Relaxed point defects in GaAl6Sb7 (I-4m2)

Each is one defect in a periodic cell, named by the atoms that it adds and removes. Nearby atoms may have rearranged, and its site needn't be the most stable one. Unless it was free, the lattice is the bulk crystal's, which may come from another functional.

One interstitial H atom (Al30Ga5HSb35, charge +1), loosely relaxed in r2SCAN+rVV10:
71
Lattice="8.6992 -4.3496 0 4.3496 8.6992 0 2.1748 -2.1748 21.5254" pbc="T T T"
Sb 9.037 -2.208 1.287
Sb 4.332 -2.188 1.476
Sb 4.417 2.17 1.499
Sb 8.723 2.167 1.532
Sb 4.369 6.504 1.522
H 7.722 -2.404 2.43
Al 2.308 2.162 3.105
Al 6.555 2.18 3.063
Al 10.895 2.156 3.051
Al 6.535 6.509 3.062
Al 6.223 -2.193 3.299
Sb 2.179 -0.021 4.604
Sb 6.53 0.037 4.645
Sb 10.879 -0.004 4.606
Sb 6.527 4.343 4.61
Sb 10.863 4.277 4.667
Al 8.719 -4.353 6.176
Al 4.336 0.004 6.183
Al 8.72 -0.024 6.175
Al 4.353 4.341 6.162
Al 8.672 4.318 6.196
Sb 4.356 -2.185 7.694
Sb 8.71 -2.187 7.707
Sb 8.703 2.144 7.713
Sb 4.352 2.176 7.706
Sb 13.058 2.165 7.693
Al 6.529 -2.188 9.241
Al 6.528 2.155 9.249
Al 10.887 2.164 9.242
Al 6.532 6.515 9.24
Al 10.883 -2.184 9.252
Sb 2.184 -0.013 10.773
Sb 6.53 -0.019 10.774
Sb 10.885 -0.008 10.774
Sb 6.538 4.337 10.766
Sb 10.887 4.338 10.77
Al 8.71 -4.366 12.31
Al 4.358 -0.017 12.311
Al 8.709 -0.015 12.307
Al 4.365 4.331 12.305
Al 8.712 4.335 12.305
Sb 4.361 -2.192 13.842
Sb 8.712 -2.19 13.841
Sb 4.363 2.159 13.842
Sb 8.711 2.16 13.837
Sb 13.064 2.154 13.839
Al 6.538 -2.192 15.373
Al 10.887 -2.192 15.374
Al 10.889 2.148 15.366
Al 6.539 2.158 15.372
Al 6.538 6.505 15.375
Sb 10.891 -4.368 16.913
Sb 6.539 -0.016 16.912
Sb 10.884 -0.02 16.915
Sb 6.541 4.33 16.913
Sb 10.903 4.323 16.899
Al 8.719 -4.375 18.441
Al 4.365 -0.017 18.442
Al 8.709 -0.012 18.449
Al 13.063 -0.019 18.44
Al 8.732 4.308 18.424
Sb 4.396 -2.214 19.95
Sb 8.694 -2.197 19.975
Sb 4.376 2.157 19.988
Sb 8.717 2.158 19.992
Sb 13.052 2.154 19.985
Ga 6.559 6.409 21.429
Ga 6.539 -2.171 21.509
Ga 10.866 -2.104 21.458
Ga 10.887 2.136 21.509
Ga 6.548 2.171 21.51

One interstitial H atom (Al30Ga5HSb35, charge -1), loosely relaxed in r2SCAN+rVV10:
71
Lattice="8.6992 -4.3496 0 4.3496 8.6992 0 2.1748 -2.1748 21.5254" pbc="T T T"
Ga 4.349 -0.01 0.013
Ga 8.694 -0.017 0.016
Ga 4.352 4.331 0.035
Ga 13.032 4.34 0.012
Ga 8.698 4.355 0.036
Sb 8.68 -2.192 1.533
Sb 4.361 2.146 1.548
Sb 8.669 2.158 1.522
Sb 4.338 6.518 1.53
Sb 4.375 -2.165 1.553
Al 6.542 -2.119 3.138
Al 2.166 2.142 3.058
Al 6.529 2.09 3.126
Al 10.845 2.154 3.05
Al 6.529 6.525 3.058
Sb 2.2 -0.017 4.62
Sb 10.931 -0.027 4.566
Sb 6.567 4.34 4.567
Sb 10.866 4.325 4.581
Sb 6.74 -0.011 4.752
Al 8.681 -4.467 6.122
Al 4.439 -0.039 6.107
Al 4.402 4.312 6.114
Al 8.702 4.335 6.154
Al 9.113 -0.093 6.51
Sb 4.381 2.141 7.628
Sb 8.475 -2.364 7.688
Sb 4.258 -2.185 7.686
H 10.542 -0.309 7.681
Sb 12.992 2.103 7.702
Sb 8.654 2.211 7.747
Al 10.759 -1.692 8.815
Al 6.384 -2.182 9.275
Al 6.472 2.206 9.254
Al 10.826 2.226 9.271
Al 6.454 6.631 9.263
Sb 2.15 0.237 10.607
Sb 6.477 0.017 10.779
Sb 10.835 0.059 10.811
Sb 6.49 4.406 10.767
Sb 10.845 4.378 10.833
Al 8.76 -4.319 12.246
Al 4.236 0.012 12.244
Al 8.652 -0.006 12.321
Al 8.653 4.348 12.33
Al 4.328 4.355 12.321
Sb 4.305 -2.149 13.835
Sb 4.32 2.164 13.842
Sb 13.034 2.208 13.826
Sb 8.671 -2.184 13.857
Sb 8.655 2.171 13.865
Al 6.486 -2.167 15.377
Al 10.85 -2.166 15.389
Al 6.483 2.171 15.4
Al 10.858 2.19 15.372
Al 6.494 6.529 15.389
Sb 10.855 -4.345 16.937
Sb 6.508 -0.003 16.941
Sb 10.866 0.013 16.924
Sb 6.495 4.352 16.937
Sb 10.845 4.357 16.928
Al 8.676 -4.35 18.473
Al 4.332 -0.007 18.484
Al 8.694 0.005 18.478
Al 13.028 -0.007 18.489
Al 8.674 4.345 18.48
Sb 4.338 -2.182 20.021
Sb 8.695 -2.177 20.008
Sb 4.349 2.163 20.027
Sb 8.696 2.175 20.026
Sb 13.032 2.173 20.015

One interstitial H atom (Al30Ga5HSb35, atomic moments summing to 0.5 μB), loosely relaxed in r2SCAN+rVV10:
71
Lattice="8.6992 -4.3496 0 4.3496 8.6992 0 2.1748 -2.1748 21.5254" pbc="T T T"
Ga 13.001 4.265 0.084
Ga 4.289 4.401 0.067
Sb 4.285 -2.202 1.526
Sb 8.656 -2.192 1.509
Sb 8.627 2.141 1.478
Sb 4.3 2.153 1.464
Sb 4.119 6.496 1.686
Al 6.472 -2.21 3.049
Al 2.147 2.058 3.018
Al 6.444 2.146 3.02
Al 6.417 6.47 3.054
Al 10.386 2.074 3.466
Sb 6.502 -0.018 4.546
Sb 11.123 -0.203 4.59
Sb 2.198 -0.061 4.6
H 9.008 1.869 4.605
Sb 6.621 4.306 4.586
Sb 10.946 4.378 4.65
Al 8.817 0.481 5.743
Al 4.369 0.028 6.144
Al 8.76 -4.235 6.201
Al 4.502 4.354 6.188
Al 8.759 4.417 6.18
Sb 8.74 -1.922 7.518
Sb 4.379 -2.111 7.709
Sb 4.393 2.183 7.708
Sb 13.09 2.223 7.667
Sb 8.748 2.251 7.717
Al 6.623 -2.138 9.151
Al 10.829 -2.133 9.152
Al 6.56 2.167 9.242
Al 10.923 2.187 9.234
Al 6.543 6.549 9.233
Sb 2.183 0.049 10.732
Sb 10.92 4.391 10.727
Sb 6.557 -0.007 10.767
Sb 10.9 0.004 10.757
Sb 6.547 4.364 10.759
Al 8.718 -4.333 12.293
Al 4.355 0.018 12.28
Al 8.725 0.009 12.306
Al 4.366 4.352 12.302
Al 8.735 4.367 12.276
Sb 4.352 -2.162 13.826
Sb 4.352 2.18 13.847
Sb 8.706 2.193 13.833
Sb 13.051 2.185 13.834
Sb 8.707 -2.168 13.85
Al 6.52 -2.178 15.383
Al 10.873 -2.175 15.398
Al 6.526 2.17 15.385
Al 10.871 2.174 15.38
Al 6.525 6.52 15.377
Sb 10.867 -4.359 16.931
Sb 6.504 -0.009 16.933
Sb 10.846 0.007 16.937
Sb 6.505 4.347 16.924
Sb 10.853 4.344 16.929
Al 8.683 -4.377 18.465
Al 4.328 -0.03 18.493
Al 8.664 -0.002 18.492
Al 13.023 -0.007 18.472
Al 8.672 4.333 18.479
Sb 4.304 -2.211 20.039
Sb 8.679 -2.202 19.992
Sb 4.342 2.163 19.998
Sb 8.649 2.176 20.038
Sb 13.039 2.158 20.019
Ga 6.502 -2.216 21.516
Ga 10.856 -2.204 21.502
Ga 10.845 2.16 21.522
